Relaxed structures from a DFT study of Al on Zn's site next to a vacancy of Zn in ZnO (P63mc)

They can include metastable forms, forms that only their symmetry keeps from distorting, and reference structures, such as a clean host or a free molecule. Many lattices were held, and may come from another functional. Learned potentials proposed many of the starting structures, and made any amorphous part.

A supercell with the defect (1 Al, 70 O and 68 Zn atoms, net moment 1 μB), relaxed in HSE06:
139
Lattice="0 11.2078 -5.2115 8.0885 -8.4059 -5.2115 -8.0885 -8.4059 -5.2115" pbc="T T T"
O -0.002 -9.357 -13.635
O -0.02 -3.714 -13.642
Zn 1.602 -4.693 -13.078
Zn 0.009 -7.466 -13.02
Zn -1.616 -4.659 -13.01
Zn -3.252 -1.861 -13.018
Zn 0 -1.86 -13.029
Zn 3.242 -1.879 -13.04
O 3.248 -1.86 -11.055
O -4.527 0.902 -11.059
O 1.61 0.933 -11.056
O 4.858 0.939 -11.054
O -0.02 -13.058 -11.039
O -1.623 -10.277 -11.037
O 1.627 -10.293 -11.029
O -3.244 -7.47 -11.046
O -0.025 -7.499 -11.007
O -1.618 -4.677 -11.031
O 1.614 -4.632 -11.045
O -3.227 -1.89 -11.043
O -0.017 -1.832 -11.043
O -1.704 1.036 -10.979
Zn 1.626 -6.533 -10.525
Zn 0.026 -14.965 -10.417
Zn 1.63 -12.182 -10.431
Zn -1.622 -12.14 -10.398
Zn 0.004 -9.359 -10.407
Zn -1.622 -6.546 -10.406
Zn -3.238 -3.747 -10.413
Zn -0.001 -3.721 -10.431
Zn 3.24 -3.74 -10.445
Zn -4.836 -0.894 -10.416
Zn -1.641 -0.927 -10.429
Zn 1.625 -0.939 -10.43
Zn 4.86 -0.932 -10.425
Al -3.221 1.846 -10.434
Zn 0.025 1.892 -10.429
Zn 3.228 1.876 -10.437
Zn 6.404 1.944 -10.372
O -3.215 1.864 -8.638
O -3.236 -9.334 -8.454
O 1.625 -6.536 -8.497
O 3.248 -3.735 -8.461
O 6.474 -3.739 -8.452
O -1.622 -0.926 -8.451
O 0.003 1.877 -8.455
O 3.236 1.871 -8.458
O -1.616 4.658 -8.457
O 1.622 4.678 -8.456
O -1.629 -12.12 -8.408
O 1.626 -12.149 -8.443
O -0.005 -9.354 -8.414
O 3.242 -9.338 -8.446
O -4.843 -6.551 -8.442
O -1.631 -6.547 -8.413
O 4.859 -6.53 -8.444
O -6.467 -3.741 -8.434
O -3.242 -3.747 -8.434
O -0.006 -3.73 -8.441
O -4.844 -0.948 -8.44
O 1.618 -0.932 -8.45
O 4.86 -0.933 -8.448
O 6.457 1.872 -8.428
O -4.839 4.665 -8.447
O 4.85 4.676 -8.442
O -6.487 1.86 -8.23
Zn 0.021 -7.464 -7.852
Zn 1.625 -4.676 -7.856
Zn -4.888 0.938 -7.879
Zn -4.858 -10.253 -7.757
Zn -1.636 -10.258 -7.812
Zn 1.63 -10.283 -7.832
Zn 4.861 -10.266 -7.829
Zn -3.247 -7.485 -7.82
Zn 3.23 -7.462 -7.841
Zn -4.857 -4.692 -7.796
Zn -1.619 -4.67 -7.822
Zn 4.856 -4.664 -7.809
Zn -6.458 -1.872 -7.793
Zn -3.235 -1.88 -7.816
Zn 0.001 -1.864 -7.824
Zn 3.239 -1.872 -7.833
Zn 6.465 -1.88 -7.798
Zn -1.61 0.937 -7.841
Zn 1.623 0.936 -7.827
Zn 4.845 0.931 -7.807
Zn -3.241 3.729 -7.843
Zn 0.013 3.745 -7.82
Zn 3.238 3.736 -7.819
Zn -1.612 6.53 -7.829
Zn 1.626 6.543 -7.823
O 0.009 -7.465 -5.859
O 3.234 -7.468 -5.854
O -6.495 -7.367 -5.887
O 1.621 -4.665 -5.864
O 3.236 -1.863 -5.857
O -4.811 0.924 -5.862
O -1.619 0.95 -5.879
O 1.615 0.937 -5.853
O -3.224 3.724 -5.874
O -0.234 9.205 -5.936
O -3.217 -7.658 -5.78
O 6.453 -7.453 -5.84
O -4.821 -4.707 -5.821
O -1.625 -4.702 -5.835
O 4.844 -4.654 -5.831
O -3.225 -1.879 -5.836
O -0.002 -1.868 -5.839
O 3.234 3.731 -5.842
O 0.012 3.753 -5.847
O -1.605 6.536 -5.843
O 1.645 6.553 -5.837
Zn -4.908 -6.615 -5.211
Zn -1.613 -6.56 -5.222
Zn 1.625 -6.525 -5.226
Zn 4.841 -6.517 -5.21
Zn -3.234 -3.744 -5.205
Zn -0.002 -3.749 -5.241
Zn 3.226 -3.72 -5.207
Zn -4.846 -0.929 -5.222
Zn -1.622 -0.917 -5.237
Zn 1.628 -0.928 -5.231
Zn 4.849 -0.933 -5.215
Zn -3.234 1.867 -5.204
Zn 0.003 1.877 -5.226
Zn 3.229 1.865 -5.202
Zn -1.619 4.655 -5.212
Zn 1.636 4.672 -5.198
Zn 0.026 7.378 -5.152
O 0.002 -3.741 -3.25
O -1.612 -0.921 -3.251
O 1.634 -0.943 -3.25
O -0.006 1.87 -3.264
O -3.223 -3.732 -3.224
O 3.227 -3.717 -3.229
Zn 0.023 -1.854 -2.715
Zn -1.608 0.949 -2.605
Zn 1.607 0.921 -2.562
Zn 0.002 3.721 -2.589
